Relaxed surfaces of Pd3Se8 (R-3)

Miller indices refer to the conventional cell with roughly a = 9.0 Å, c = 10.4 Å. A slab's termination, or an adsorbate's site, needn't be the most stable one. Unless it was free, the lattice is the bulk crystal's, which may come from another functional.

A (10-11) slab (6 Pd and 16 Se atoms), relaxed in RPBE with the first 15 atoms held:
22
Lattice="6.313 0 0 -0.1953 6.31 0 0 0 25.1672" pbc="T T F"
Se 3.518 2.104 5.637
Se 5.059 5.255 5.665
Pd 5.848 2.892 6.385
Pd 2.693 6.054 6.408
Se 1.987 3.615 6.806
Se 0.398 0.468 6.877
Se 5.269 3.543 9.033
Se 3.584 0.374 9.084
Pd 5.825 6.008 9.752
Se 1.948 5.332 10.419
Se 0.263 2.162 10.47
Se 5.062 5.221 12.197
Se 3.379 2.054 12.251
Pd 5.825 2.752 12.905
Pd 2.571 5.907 12.905
Se 0.29 0.323 13.58
Se 1.978 3.463 13.606
Se 5.048 3.237 15.431
Se 3.341 0.089 15.483
Pd 5.629 5.689 15.949
Se 1.645 5.026 16.674
Se -0.054 1.748 16.813

A (10-11) slab with O added as an adsorbate (1 O, 6 Pd and 16 Se atoms), relaxed in RPBE with the first 15 atoms held:
23
Lattice="6.313 0 0 -0.1953 6.31 0 0 0 25.1672" pbc="T T F"
Se 3.518 2.104 5.637
Se 5.059 5.255 5.665
Pd 5.848 2.892 6.385
Pd 2.693 6.054 6.408
Se 1.987 3.615 6.806
Se 0.398 0.468 6.877
Se 5.269 3.543 9.033
Se 3.584 0.374 9.084
Pd 5.825 6.008 9.752
Se 1.948 5.332 10.419
Se 0.263 2.162 10.47
Se 5.062 5.221 12.197
Se 3.379 2.054 12.251
Pd 5.825 2.752 12.905
Pd 2.571 5.907 12.905
Se 0.3 0.327 13.58
Se 1.99 3.455 13.617
Se 5.025 3.254 15.339
Se 3.304 0.123 15.469
Pd 5.592 5.706 15.898
Se 1.616 5.046 16.653
Se 6.234 1.665 16.962
O 5.229 1.697 18.281

A (10-11) slab with O added as an adsorbate (1 O, 6 Pd and 16 Se atoms), relaxed in RPBE with the first 14 atoms held:
23
Lattice="6.313 0 0 -0.1953 6.31 0 0 0 25.1672" pbc="T T F"
Se -0.042 1.739 5.855
Se 1.65 5.015 5.978
Pd 5.63 5.676 6.702
Se 3.338 0.076 7.177
Se 5.049 3.224 7.23
Se 0.274 0.283 9.054
Se 1.958 3.451 9.108
Pd 5.825 2.752 9.762
Pd 2.571 5.907 9.762
Se 3.379 2.054 10.416
Se 5.062 5.221 10.47
Se 0.263 2.162 12.197
Se 1.948 5.332 12.249
Pd 5.825 6.008 12.916
Se 3.618 0.309 13.595
Se 5.25 3.577 13.579
Se 0.366 0.509 15.627
Se 1.925 3.748 15.767
Pd 5.843 2.934 16.213
Pd 2.468 6.203 16.337
Se 3.418 2.275 16.999
Se 5.661 5.167 17.334
O 4.041 5.671 17.658

A (10-11) slab with CO added as an adsorbate (1 C, 1 O, 6 Pd and 16 Se atoms), relaxed in RPBE with the first 14 atoms held:
24
Lattice="6.313 0 0 -0.1953 6.31 0 0 0 25.1672" pbc="T T F"
Se -0.042 1.739 5.855
Se 1.65 5.015 5.978
Pd 5.63 5.676 6.702
Se 3.338 0.076 7.177
Se 5.049 3.224 7.23
Se 0.274 0.283 9.054
Se 1.958 3.451 9.108
Pd 5.825 2.752 9.762
Pd 2.571 5.907 9.762
Se 3.379 2.054 10.416
Se 5.062 5.221 10.47
Se 0.263 2.162 12.197
Se 1.948 5.332 12.249
Pd 5.825 6.008 12.916
Se 3.614 0.426 13.439
Se 5.289 3.545 13.702
Se 0.424 0.475 15.431
Se 2.121 3.762 15.563
Pd 2.702 6.195 16.012
Pd 5.977 3.047 16.182
Se 3.442 2.23 16.845
Se 5.046 5.565 16.827
C 0.111 2.773 18.072
O 0.325 2.711 19.198

A (10-11) slab with CO added as an adsorbate (1 C, 1 O, 6 Pd and 16 Se atoms), relaxed in RPBE with the first 15 atoms held:
24
Lattice="6.313 0 0 -0.1953 6.31 0 0 0 25.1672" pbc="T T F"
Se 3.518 2.104 5.637
Se 5.059 5.255 5.665
Pd 5.848 2.892 6.385
Pd 2.693 6.054 6.408
Se 1.987 3.615 6.806
Se 0.398 0.468 6.877
Se 5.269 3.543 9.033
Se 3.584 0.374 9.084
Pd 5.825 6.008 9.752
Se 1.948 5.332 10.419
Se 0.263 2.162 10.47
Se 5.062 5.221 12.197
Se 3.379 2.054 12.251
Pd 5.825 2.752 12.905
Pd 2.571 5.907 12.905
Se 1.976 3.463 13.575
Se 0.27 0.288 13.667
Se 3.397 0.201 15.361
Se 5.128 3.302 15.353
Pd 5.685 5.856 16.069
Se 0.31 2.04 16.605
Se 1.857 5.111 16.64
C 5.251 5.612 17.989
O 5.061 5.561 19.118

A (10-11) slab with CO added as an adsorbate (1 C, 1 O, 6 Pd and 16 Se atoms), relaxed in RPBE with the first 14 atoms held:
24
Lattice="6.313 0 0 -0.1953 6.31 0 0 0 25.1672" pbc="T T F"
Se -0.042 1.739 5.855
Se 1.65 5.015 5.978
Pd 5.63 5.676 6.702
Se 3.338 0.076 7.177
Se 5.049 3.224 7.23
Se 0.274 0.283 9.054
Se 1.958 3.451 9.108
Pd 5.825 2.752 9.762
Pd 2.571 5.907 9.762
Se 3.379 2.054 10.416
Se 5.062 5.221 10.47
Se 0.263 2.162 12.197
Se 1.948 5.332 12.249
Pd 5.825 6.008 12.916
Se 3.616 0.282 13.616
Se 5.358 3.589 13.654
Se 0.44 0.468 15.829
Se 2.028 3.603 15.888
Pd 5.897 2.886 16.323
Pd 2.735 6.043 16.285
Se 3.565 2.094 17.048
Se 5.101 5.249 17.031
C 5.684 2.844 21.164
O -0.006 3.634 21.702

A (10-11) slab (6 Pd and 16 Se atoms), relaxed in RPBE with the first 14 atoms held:
22
Lattice="6.313 0 0 -0.1953 6.31 0 0 0 25.1672" pbc="T T F"
Se -0.042 1.739 5.855
Se 1.65 5.015 5.978
Pd 5.63 5.676 6.702
Se 3.338 0.076 7.177
Se 5.049 3.224 7.23
Se 0.274 0.283 9.054
Se 1.958 3.451 9.108
Pd 5.825 2.752 9.762
Pd 2.571 5.907 9.762
Se 3.379 2.054 10.416
Se 5.062 5.221 10.47
Se 0.263 2.162 12.197
Se 1.948 5.332 12.249
Pd 5.825 6.008 12.916
Se 3.617 0.283 13.618
Se 5.347 3.587 13.647
Se 0.434 0.479 15.815
Se 2.025 3.618 15.888
Pd 5.89 2.902 16.307
Pd 2.735 6.059 16.275
Se 3.561 2.109 17.04
Se 5.102 5.266 17.029

A (02-21) slab (9 Pd and 24 Se atoms), relaxed in r2SCAN+rVV10 with the first 12 atoms held:
33
Lattice="8.5591 0 0 -4.0106 7.5613 0 0 0 25.8036" pbc="T T F"
Se 1.017 0.853 11.469
Se 6.284 2.486 11.458
Se 0.941 4.582 11.498
Se 4.287 5.152 12.267
Pd -0.134 2.655 12.882
Pd -2.14 6.436 12.882
Pd 2.14 6.436 12.882
Se 4.003 0.159 13.497
Se 7.349 0.728 14.267
Se 2.006 2.825 14.306
Se -1.286 4.458 14.295
Se 2.004 5.06 15.041
Se -1.041 5.035 7.414
Se -1.673 7.331 7.76
Se 1.199 5.724 7.991
Se 0.104 2.501 8.665
Pd 4.173 0.028 9.387
Pd -1.839 3.824 9.436
Pd 2.08 3.807 9.368
Se 4.314 5.017 9.85
Se 3.047 1.877 10.639
Se 6.316 0.256 10.682
Se -0.972 5.768 10.821
Se -3.275 7.095 15.139
Se 5.366 3.413 15.181
Se 4.035 0.138 15.867
Pd 1.877 1.384 16.403
Pd 4.138 5.25 16.418
Pd 6.179 1.355 16.473
Se -0.163 1.569 17.776
Se 3.128 3.203 17.763
Se 3.275 7.047 17.931
Se 4.986 2.123 18.539

A (01-12) slab (18 Pd and 48 Se atoms), relaxed in r2SCAN+rVV10:
66
Lattice="10.7538 0 0 3.7273 10.0871 0 0 0 27.1817" pbc="T T F"
Se 2.892 1.843 7.298
Se 3.823 3.914 7.283
Se 6.907 5.734 8.061
Pd 5.563 7.814 8.245
Se 7.733 8.944 8.184
Se 3.966 9.745 8.25
Se 10.864 3.473 8.371
Se 5.866 1.693 9.245
Se 12.712 6.692 9.223
Se 8.181 1.5 9.266
Pd 8.72 6.893 9.318
Pd 1.514 1.607 9.4
Pd 5.146 4.166 9.404
Pd 12.513 9.16 9.463
Se 4.27 6.505 9.659
Se 10.04 4.75 10.12
Se 6.835 9.841 10.222
Se 10.241 8.582 10.347
Se 2.875 3.47 10.482
Pd 5.132 0.55 11.447
Pd 12.157 5.465 11.403
Se 10.812 1.569 11.507
Se 6.535 4.409 11.526
Se 7.242 6.664 11.514
Se 13.959 9.38 11.726
Se 10.907 7.471 12.375
Se 7.309 1.295 12.534
Se 3.683 2.441 12.484
Se 3.576 6.276 12.678
Se 5.692 9.399 13.531
Pd 1.442 1.818 13.604
Pd 5.056 4.321 13.591
Se 9.25 4.322 13.582
Se 11.615 4.319 13.6
Pd 8.67 6.823 13.577
Pd 12.296 9.364 13.591
Se 8.147 9.329 13.65
Se 6.536 2.365 14.504
Se 2.802 7.346 14.648
Se 6.428 6.2 14.698
Se 9.958 1.17 14.807
Se 10.633 9.348 15.456
Se 2.869 1.977 15.668
Se 3.577 4.232 15.655
Se 10.053 7.072 15.675
Pd 4.979 8.091 15.735
Pd 8.709 3.176 15.779
Se 7.237 5.171 16.7
Se 10.624 0.059 16.835
Se 7.004 8.887 16.96
Se 10.826 3.891 17.061
Se 5.841 2.136 17.523
Pd 12.08 9.568 17.719
Pd 4.965 4.475 17.778
Pd 8.597 7.034 17.781
Pd 1.392 1.748 17.864
Se 4.245 6.948 17.937
Se 12.684 7.141 17.916
Se 8.153 1.949 17.958
Se 10.001 5.168 18.81
Pd 4.549 0.827 18.936
Se 9.873 8.983 18.932
Se 6.106 9.784 18.998
Se 3.204 2.907 19.12
Se 6.289 4.727 19.899
Se 7.219 6.798 19.884

A (40-41) slab (18 Pd and 48 Se atoms), relaxed in r2SCAN+rVV10 with the first 29 atoms held:
66
Lattice="8.824 0 0 4.412 13.9895 0 0 0 25.8679" pbc="T T F"
Se 6.611 11.624 10.828
Pd 2.206 3.314 10.897
Pd 6.618 3.314 10.897
Pd 4.412 10.309 10.897
Se 11.037 8.993 10.966
Se 3.455 5.544 11.225
Se 11.981 12.537 11.214
Se 8.824 6.389 11.623
Se 8.824 4.085 12.05
Se 5.369 4.929 12.448
Se 10.079 11.926 12.459
Se 6.611 1.48 12.707
Pd 4.412 0.165 12.776
Pd 6.618 7.159 12.776
Pd 11.03 7.159 12.776
Se 6.625 12.839 12.844
Se 3.157 2.392 13.092
Se 7.867 9.389 13.103
Se 4.412 10.234 13.501
Se 4.412 7.93 13.928
Se 1.255 1.782 14.337
Se 9.781 8.775 14.326
Se 2.199 5.325 14.585
Se 6.625 2.694 14.723
Pd 8.824 4.01 14.654
Pd 6.618 11.005 14.654
Pd 11.03 11.005 14.654
Se 7.569 6.238 14.971
Se 12.279 13.234 14.982
Se 7.649 12.808 6.926
Se 9.621 11.78 7.691
Se 4.375 12.907 7.851
Se 4.826 10.622 8.243
Pd 7.315 10.764 8.207
Se 9.763 4.433 8.566
Se 7.472 4.771 8.705
Se 11.046 7.974 8.876
Pd 6.537 13.782 8.89
Pd 8.951 6.728 9.035
Pd 10.912 13.494 9.027
Se 7.728 1.634 9.368
Se 4.393 2.711 9.643
Se 7.782 8.825 9.585
Se 4.343 0.382 9.959
Se 5.706 8.111 10.531
Se 0.907 1.136 10.563
Se 4.42 0.062 15.322
Se 8.848 11.727 15.711
Se 5.685 5.786 16.31
Se 5.327 12.507 16.251
Pd 2.184 0.678 16.507
Se 2.159 6.836 16.547
Pd 4.386 7.967 16.487
Pd 6.639 0.683 16.572
Se 6.63 9.207 16.568
Se 11.991 10.111 16.945
Se 3.624 2.67 16.958
Se 8.882 3.844 17.253
Pd 2.362 4.599 17.397
Se 8.842 1.565 17.665
Se 10.172 9.591 18.303
Pd 8.917 11.723 18.273
Se 5.2 1.328 18.539
Se 6.748 10.513 18.5
Se 10.946 13.072 18.551
Se 7.707 13.83 18.68

A (13-41) slab (30 Pd and 80 Se atoms), relaxed in r2SCAN+rVV10:
110
Lattice="13.5756 0 0 4.718 16.4552 0 0 0 24.6605" pbc="T T F"
Se 4.716 7.419 6.984
Se 7.131 15.769 7.076
Se 6.222 5.689 7.409
Se 8.776 14.128 7.443
Se 9.256 7.866 7.755
Se 6.828 0.026 7.901
Se 14.145 14.227 8.045
Se 11.167 6.554 8.08
Pd 5.316 9.414 8.288
Pd 6.446 13.729 8.328
Se 9.754 4.611 8.401
Pd 3.946 5.437 8.397
Se 14.408 10.475 8.361
Pd 2.785 1.267 8.487
Se 12.366 2.598 8.548
Pd 15.78 12.456 8.489
Se 12.174 12.996 8.48
Se 15.085 5.389 8.717
Se 8.594 1.026 9.002
Se 6.694 11.359 8.975
Se 4.287 3.131 9.099
Se 3.078 10.225 9.149
Se 4.115 13.731 9.185
Pd 7.97 6.314 9.283
Pd 10.441 14.711 9.371
Se 16.841 15.934 9.403
Se 14.458 7.501 9.456
Se 11.456 9.632 9.47
Se 0.747 2.164 9.737
Se 6.297 8.062 10.051
Pd 14.354 15.514 10.22
Se 8.695 16.375 10.152
Pd 10.771 3.358 10.263
Pd 13.031 11.389 10.304
Pd 12.021 7.364 10.402
Se 7.083 4.405 10.625
Se 4.32 6.742 10.622
Se 9.514 12.684 10.666
Se 6.78 15.004 10.656
Se 12.565 5.087 11.241
Se 9.55 7.1 11.22
Se 14.816 13.174 11.176
Pd 0.128 0.202 11.254
Pd 2.45 8.347 11.296
Se 6.093 11.541 11.279
Se 11.962 15.315 11.297
Se 3.691 3.336 11.401
Se 9.053 9.398 11.495
Se 6.667 1.14 11.623
Se 9.022 4.024 11.927
Se 11.768 1.831 11.997
Se 11.36 12.148 12.048
Se 14.26 10.009 12.097
Pd 5.354 5.143 12.33
Pd 6.544 9.245 12.261
Pd 7.713 13.371 12.33
Pd 4.164 1.041 12.4
Se 10.023 0.277 12.564
Se 17.641 14.593 12.613
Se 15.261 6.262 12.733
Se 12.516 8.455 12.663
Se 4.04 9.146 13.037
Se 1.655 0.888 13.165
Se 7.017 6.95 13.26
Pd 8.258 1.938 13.365
Se 1.158 3.186 13.44
Se 11.719 5.199 13.42
Pd 10.58 10.084 13.406
Se 3.464 11.427 13.364
Se 9.332 15.2 13.382
Se 14.186 13.567 13.485
Se 6.388 3.544 14.039
Se 3.625 5.881 14.035
Se 8.646 11.737 14.004
Se 5.912 14.057 13.994
Pd 12.263 2.922 14.259
Pd 13.512 6.927 14.397
Pd 14.647 11.227 14.44
Pd 15.97 15.352 14.356
Se 6.731 10.366 14.509
Se 4.411 2.224 14.609
Se 9.961 8.122 14.923
Se 12.827 0.654 15.19
Se 9.825 2.784 15.204
Se 12.16 10.807 15.258
Pd 4.985 12.03 15.29
Pd 2.738 3.972 15.377
Se 7.63 0.061 15.512
Se 11.311 13.011 15.475
Se 6.421 7.155 15.562
Se 15.69 9.26 15.658
Se 8.732 15.382 15.685
Se 9.199 4.897 15.943
Se 11.917 7.688 16.112
Pd 7.922 9.019 16.174
Se 16.827 13.745 16.18
Pd 13.222 14.285 16.171
Pd 6.762 4.849 16.263
Se 14.53 5.675 16.259
Pd 8.979 13.012 16.333
Se 14.594 16.266 16.299
Pd 5.392 0.872 16.373
Se 13.116 3.731 16.58
Se 14.857 12.514 16.615
Se 3.88 10.26 16.76
Se 1.452 2.42 16.905
Se 6.65 12.613 17.217
Se 4.486 4.596 17.251
Se 8.294 10.972 17.585
Se 5.992 2.867 17.677

A (21-31) slab (12 Pd and 32 Se atoms), relaxed in r2SCAN+rVV10 with the first 20 atoms held:
44
Lattice="6.1466 0 0 -0.5618 13.564 0 0 0 28.0296" pbc="T T F"
Se 0.496 0.897 11.756
Se 5.117 4.298 11.914
Pd 2.699 5.216 12.23
Pd 5.491 11.998 12.23
Se 0.281 6.134 12.545
Se 4.902 9.534 12.703
Se 1.725 11.659 13.118
Se 3.474 1.568 13.315
Pd 5.866 2.477 13.62
Se 2.111 3.386 13.926
Se 3.298 6.859 14.122
Se 0.121 8.983 14.538
Se 4.742 12.384 14.695
Pd 5.678 6.52 15.011
Pd 2.324 13.302 15.011
Se 0.468 0.656 15.327
Se 5.089 4.056 15.484
Se 1.913 6.181 15.9
Se 3.1 9.654 16.096
Pd 5.491 10.563 16.402
Se 4.241 6.057 7.528
Se 3.749 3.894 8.363
Se -0.003 6.402 8.874
Pd -0.158 3.894 9.502
Se 5.615 1.47 9.752
Se 2.173 3.638 10.219
Se 3.136 7.137 10.558
Pd 5.524 7.893 10.89
Se 1.656 8.879 10.99
Se 3.162 12.294 11.376
Se 1.678 11.497 16.7
Se 3.462 1.274 16.94
Se 0.47 3.624 17.135
Pd 5.837 1.106 17.68
Se 4.983 7.18 17.674
Pd 2.49 7.999 17.806
Se 0.18 9.053 18.227
Se 1.974 0.504 18.673
Se 3.472 4.729 19.065
Pd 5.885 5.358 19.117
Se 1.928 6.478 19.643
Pd 2.684 2.595 19.77
Se 5.014 1.678 19.94
Se 0.444 3.424 20.505

A (31-42) slab (18 Pd and 48 Se atoms), relaxed in r2SCAN+rVV10 with the first 28 atoms held:
66
Lattice="6.1466 0 0 -0.7491 19.2441 0 0 0 27.307" pbc="T T F"
Se 0.309 5.171 11.383
Pd 5.866 2.665 11.495
Pd 5.491 12.287 11.495
Se 5.276 0.159 11.607
Se 1.736 13.142 11.929
Se 4.929 8.513 12.03
Se 2.1 2.201 12.325
Pd 2.511 9.376 12.475
Se 2.923 16.55 12.625
Se 0.094 10.238 12.92
Se 3.287 5.609 13.021
Se -0.253 18.592 13.343
Pd 5.678 6.464 13.455
Pd 5.304 16.086 13.455
Se 4.714 13.581 13.567
Se 1.923 7.32 13.889
Se 5.117 2.69 13.99
Se 1.538 15.623 14.286
Pd 2.699 3.553 14.435
Se 3.11 10.728 14.585
Se 0.281 4.416 14.881
Se 2.725 19.031 14.982
Se -0.066 12.77 15.303
Pd 5.866 0.642 15.416
Pd 5.491 10.264 15.416
Se 4.902 7.758 15.528
Se 2.111 1.497 15.85
Se 4.555 16.112 15.951
Se 3.662 3.55 7.419
Se 5.261 0.43 7.963
Pd 5.96 4.302 8.147
Se 2.075 5.182 8.08
Pd 3.011 1.424 8.547
Se 0.596 2.123 8.775
Se 3.605 9.148 8.792
Se 2.958 16.859 8.926
Pd 5.233 17.817 9.445
Se 0.285 11.005 9.524
Se 5.191 6.171 9.579
Pd -0.229 8.606 9.66
Se 1.496 18.599 9.705
Se 4.621 14.095 9.95
Se 2.136 8.034 10.259
Pd 2.352 15.067 10.501
Se 3.541 3.049 10.693
Se -0.107 15.851 10.72
Se 2.968 11.353 10.901
Se 1.721 9.625 16.187
Pd 2.104 17.059 16.406
Se 3.193 4.896 16.634
Se -0.312 17.912 16.79
Se 3.135 13.471 17.01
Pd 5.603 4.37 17.307
Se -0.092 6.856 17.351
Pd 5.502 14.24 17.431
Se 4.989 1.957 17.547
Pd 2.386 11.346 17.84
Se 4.704 10.451 17.87
Se 1.689 15.106 17.938
Se 1.745 3.915 18.179
Se 2.532 18.466 18.465
Se 0.124 12.054 18.636
Pd 4.767 17.972 19.172
Se -0.031 1.104 19.381
Se 4.863 15.507 19.597
Se 0.537 16.826 20.21

A (32-51) slab (18 Pd and 48 Se atoms), relaxed in r2SCAN+rVV10 with the first 23 atoms held:
66
Lattice="6.1466 0 0 -0.9364 21.8278 0 0 0 26.6355" pbc="T T F"
Pd 5.304 18.397 11.522
Se 4.929 10.719 12.19
Se 2.725 21.643 12.198
Se 3.485 5.166 12.325
Se 4.714 16.014 12.305
Pd 6.053 0.756 12.386
Pd 2.511 11.67 12.386
Se 1.538 18.174 12.446
Se 0.309 7.326 12.467
Se 2.298 1.696 12.573
Se 0.094 12.621 12.582
Pd 5.866 4.943 13.25
Se 3.287 8.19 13.927
Se 4.555 19.093 13.918
Se 5.276 2.56 14.033
Pd 5.678 9.13 14.114
Se 3.11 13.54 14.053
Pd 2.137 20.044 14.114
Se 2.1 4.72 14.175
Se -0.066 15.7 14.195
Se 1.923 10.071 14.302
Se -0.281 20.995 14.31
Pd 5.491 13.318 14.978
Se 4.272 2.462 7.143
Se 0.024 4.02 7.283
Pd 0.238 1.741 8.249
Se 4.942 21.17 8.641
Se 4.034 10.94 8.67
Se 3.336 5.002 8.771
Se 2.568 1.503 8.897
Se -0.283 12.375 8.919
Pd 5.715 5.768 9.024
Se 1.86 6.793 8.978
Pd -0.198 10.046 9.92
Se 2.938 13.317 10.422
Se 5.123 7.717 10.482
Se 5.364 2.32 10.565
Se 1.463 15.114 10.611
Se 2.983 18.617 10.647
Pd 2.953 3.293 10.674
Pd 5.321 14.114 10.707
Se -0.19 20.72 10.674
Se 2.031 9.77 10.793
Se 0.539 4.213 10.952
Se 3.042 16.765 15.644
Se 3.625 0.074 15.806
Se 0.541 2.172 15.836
Se 5.195 5.904 15.796
Pd 2.717 6.742 15.828
Se 5.059 10.952 15.758
Pd -0.747 17.611 15.801
Se 1.696 12.852 15.887
Se 0.435 7.8 16.105
Se 1.595 18.583 16.084
Pd 5.071 21.669 16.636
Pd 2.335 14.94 17.032
Se 4.657 14.075 17.26
Se 3.671 3.678 17.52
Pd -0.077 4.328 17.511
Se 4.728 19.341 17.49
Se 0.064 15.865 17.565
Se 1.279 21.33 17.675
Se 2.128 5.484 17.845
Pd 2.885 1.685 18.578
Se 5.189 0.824 18.889
Se 0.625 2.611 19.162

A (11-20) slab (9 Pd and 24 Se atoms), relaxed in r2SCAN+rVV10 with the first 11 atoms held:
33
Lattice="6.1466 0 0 -0.3745 8.5509 0 0 0 26.5587" pbc="T T F"
Se 5.304 3.305 11.552
Pd 2.886 4.275 11.552
Se 0.468 5.246 11.552
Se 0.683 0.038 12.509
Se 3.485 6.445 12.807
Se 3.661 1.179 13.765
Pd -0.094 2.138 13.758
Se 2.298 3.097 13.751
Pd -0.281 6.413 13.758
Se 2.1 6.382 14.709
Se 5.276 4.238 15.007
Se 0.754 0.988 7.245
Se 4.977 7.743 7.3
Pd 3.07 0.172 7.654
Se 0.279 4.351 8.121
Se 3.77 2.438 8.322
Se 3.386 5.376 9.338
Pd -0.033 2.217 9.375
Pd 5.725 6.38 9.418
Se 1.948 7.249 9.413
Se 2.363 2.175 10.245
Se 5.438 0.022 10.596
Pd 3.067 0.006 15.937
Se 0.676 0.974 15.877
Se 5.094 7.606 15.886
Se 0.445 4.274 17.034
Se 3.515 2.179 17.2
Pd 5.786 2.087 18.014
Pd -0.154 6.485 18.073
Se 2.237 7.306 18.164
Se 3.707 5.503 18.354
Se 1.614 1.458 19.33
Se 5.876 0.019 19.443

A (31-42) slab (18 Pd and 48 Se atoms), relaxed in r2SCAN+rVV10 with the first 33 atoms held:
66
Lattice="6.1466 0 0 -0.7491 19.2441 0 0 0 28.2985" pbc="T T F"
Se 0.468 2.639 11.356
Se 2.912 17.254 11.458
Se 0.121 10.993 11.779
Pd 5.678 8.487 11.891
Pd 5.304 18.109 11.891
Se 5.089 5.981 12.004
Se 1.549 18.965 12.325
Se 4.742 14.335 12.426
Se 1.913 8.023 12.722
Pd 2.324 15.198 12.872
Se 3.485 3.129 13.021
Se -0.094 16.061 13.317
Se 3.1 11.432 13.418
Se 0.309 5.171 13.74
Pd 5.866 2.665 13.852
Pd 5.491 12.287 13.852
Se 5.276 0.159 13.964
Se 1.736 13.142 14.286
Se 4.929 8.513 14.387
Se 2.1 2.201 14.682
Pd 2.511 9.376 14.832
Se 2.923 16.55 14.982
Se 0.094 10.238 15.277
Se 3.287 5.609 15.378
Se -0.253 18.592 15.7
Pd 5.678 6.464 15.812
Pd 5.304 16.086 15.812
Se 4.714 13.581 15.924
Se 1.923 7.32 16.246
Se 5.117 2.69 16.347
Se 1.538 15.623 16.643
Pd 2.699 3.553 16.792
Se 3.11 10.728 16.942
Se 4.209 1.919 7.284
Se -0.049 3.412 7.807
Se 5.121 17.786 7.912
Pd 0.197 0.966 8.147
Se 2.517 0.545 8.723
Se 3.281 14.893 9.141
Se 3.268 3.934 9.521
Se 0.047 16.862 9.754
Pd 5.648 4.605 9.973
Se 5.085 11.946 10.003
Pd 5.571 14.429 10.009
Se 1.79 5.609 10.171
Se 5.311 0.868 10.555
Se 1.83 13.874 10.662
Pd 2.905 1.79 10.924
Se 3.355 8.912 11.098
Se 0.32 4.453 17.261
Se 0.015 12.721 17.522
Se 3.618 0.034 17.564
Pd 5.471 10.262 17.685
Pd 6.033 0.812 17.782
Se 5.052 7.777 17.877
Se 2.151 1.776 18.367
Se 1.698 9.686 18.586
Se 4.648 16.484 18.607
Pd 2.21 17.295 18.85
Se -0.085 18.269 19.334
Se 3.138 13.827 19.534
Pd 5.518 14.491 19.81
Pd 2.36 11.612 19.983
Se 4.661 10.689 20.098
Se 1.595 15.464 20.379
Se 0.107 12.342 20.829

A (22-43) slab (18 Pd and 48 Se atoms), relaxed in r2SCAN+rVV10 with the first 25 atoms held:
66
Lattice="8.5591 0 0 4.0106 14.5911 0 0 0 25.3653" pbc="T T F"
Se 5.028 14.157 10.798
Se 4.952 6.88 10.854
Se 6.015 10.451 11.049
Pd 1.871 4.585 11.149
Pd 6.15 4.585 11.149
Pd 8.156 11.881 11.149
Se 10.296 13.311 11.25
Se 7.349 2.291 11.445
Se 2.724 9.605 11.501
Se 4.003 1.428 11.86
Se 4.018 3.741 12.296
Se 9.231 2.878 12.71
Se 9.308 10.155 12.655
Se 10.294 6.448 12.906
Pd 1.871 0.583 13.006
Pd 6.15 0.583 13.006
Pd 3.876 7.879 13.006
Se 6.017 9.309 13.107
Se 7.08 12.88 13.302
Se 7.004 5.603 13.358
Se 3.734 12.017 13.717
Se 12.308 14.329 14.152
Se 5.028 6.153 14.512
Se 8.963 13.467 14.567
Se 6.015 2.446 14.762
Se 3.93 10.991 6.818
Se 2.315 3.783 7.373
Se 4.261 14.072 7.437
Se 6.301 6.581 7.74
Se 7.412 2.918 7.819
Pd 4.314 5.209 7.831
Se 7.263 10.299 7.773
Se 3.929 8.863 7.923
Pd 5.716 12.194 8.038
Pd 11.052 12.515 8.05
Se 5.439 3.373 8.939
Se 9.318 10.814 8.944
Se 10.199 14.468 9.213
Pd 8.436 1.232 9.33
Pd 6.146 8.507 9.321
Pd 10.445 8.548 9.308
Se 2.039 2.698 9.398
Se 2.94 6.322 9.583
Se 7.006 13.552 9.591
Se 8.22 5.399 9.85
Se 8.333 7.717 10.402
Pd 8.061 3.874 14.866
Pd 5.999 11.23 14.87
Pd 10.18 11.253 14.882
Se 1.657 5.171 14.974
Se 2.62 1.742 15.165
Se 2.964 9.113 15.311
Se 8.143 8.053 15.551
Se 8.16 10.38 16.09
Se 0.673 2.213 16.348
Pd 10.374 7.225 16.315
Se 5.781 13.12 16.538
Pd 7.766 14.566 16.528
Pd 5.964 7.381 16.608
Se 4.938 9.65 16.551
Se 5.751 1.48 16.88
Se 10.846 12.518 17.032
Se 6.851 5.09 17.15
Se 4.641 4.311 17.468
Se 3.827 6.607 17.666
Se 8.83 12.916 18.036
